Relaxed structures: Fm-3m ZrO2(111) on R-3m Sb2Te3(0001)

4 cells of ZrO2(111) on 3 of Sb2Te3(0001), with [1-10] along [10-10]; the film is strained by +3.2% and +3.2% in the plane and −3.1% along its normal. The learned potential PET-MAD placed the film on the substrate, for up to three pairs of terminations. DFT then relaxed up to 6 Å on each side of the interface, with the rest of the substrate held and the rest of the film rigid, and the same atoms of each slab alone.

The strained slab of Fm-3m ZrO2(111) alone (56 O and 28 Zr atoms), relaxed in r2SCAN+rVV10:
84
Lattice="0 7.4168 0 -6.4231 -3.7084 0 0 0 32" pbc="T T F"
O -3.39 -0.047 6.624
O -0.086 0.931 6.922
O -6.311 1.44 7.036
O -3.199 3.177 6.999
Zr -5.238 3.2 7.549
Zr -2.069 1.182 7.635
Zr -5.09 -0.317 7.711
Zr -1.983 4.792 7.798
O -4.071 -2.154 8.297
O -0.891 3.107 8.256
O -1.519 -0.673 8.476
O -4.183 1.294 8.544
O -5.413 3.351 9.564
O -1.977 1.387 9.829
O -5.332 -0.593 9.876
O -2.067 4.752 9.879
Zr -0.985 -0.535 10.5
Zr -0.928 3.07 10.472
Zr -4.235 4.962 10.457
Zr -4.176 1.253 10.592
O -3.122 -0.559 11.138
O -6.328 -2.493 11.246
O -6.279 1.404 11.164
O -3.339 3.096 11.214
O -4.224 -2.433 12.671
O -1.012 -0.578 12.671
O -4.224 1.276 12.671
O -1.012 3.13 12.671
Zr -6.364 -2.432 13.357
Zr -3.153 -0.578 13.357
Zr -6.364 1.277 13.357
Zr -3.153 3.131 13.357
O -5.294 -0.579 14.043
O -2.083 1.276 14.043
O -5.294 3.13 14.043
O -2.083 4.984 14.043
O -6.365 -2.433 15.513
O -3.153 -0.578 15.513
O -6.365 1.276 15.513
O -3.153 3.13 15.513
Zr -5.294 -0.578 16.199
Zr -2.082 1.277 16.199
Zr -5.294 3.131 16.199
Zr -2.082 4.985 16.199
O -4.224 -2.433 16.886
O -1.012 -0.579 16.886
O -4.224 1.276 16.886
O -1.012 3.13 16.886
O -5.294 -0.578 18.356
O -2.083 1.276 18.356
O -5.294 3.13 18.356
O -2.083 4.984 18.356
Zr -4.223 -2.432 19.042
Zr -1.012 -0.578 19.042
Zr -4.223 1.277 19.042
Zr -1.012 3.131 19.042
O -6.365 -2.433 19.728
O -3.153 -0.579 19.728
O -6.365 1.276 19.728
O -3.153 3.13 19.728
O -4.223 -2.434 21.204
O -1.012 -0.58 21.204
O -4.223 1.274 21.204
O -1.012 3.128 21.204
Zr -6.375 -2.431 21.885
Zr -3.164 -0.577 21.885
Zr -6.375 1.277 21.885
Zr -3.164 3.132 21.885
O -5.294 -0.58 22.584
O -2.083 1.274 22.584
O -5.294 3.129 22.584
O -2.083 4.983 22.584
O -6.366 -2.433 23.984
O -3.154 -0.579 23.984
O -6.366 1.275 23.984
O -3.154 3.129 23.984
Zr -5.301 -0.588 24.674
Zr -2.089 1.266 24.674
Zr -5.301 3.12 24.674
Zr -2.089 4.974 24.674
O -4.223 -2.432 25.399
O -1.012 -0.578 25.399
O -4.223 1.277 25.399
O -1.012 3.131 25.399
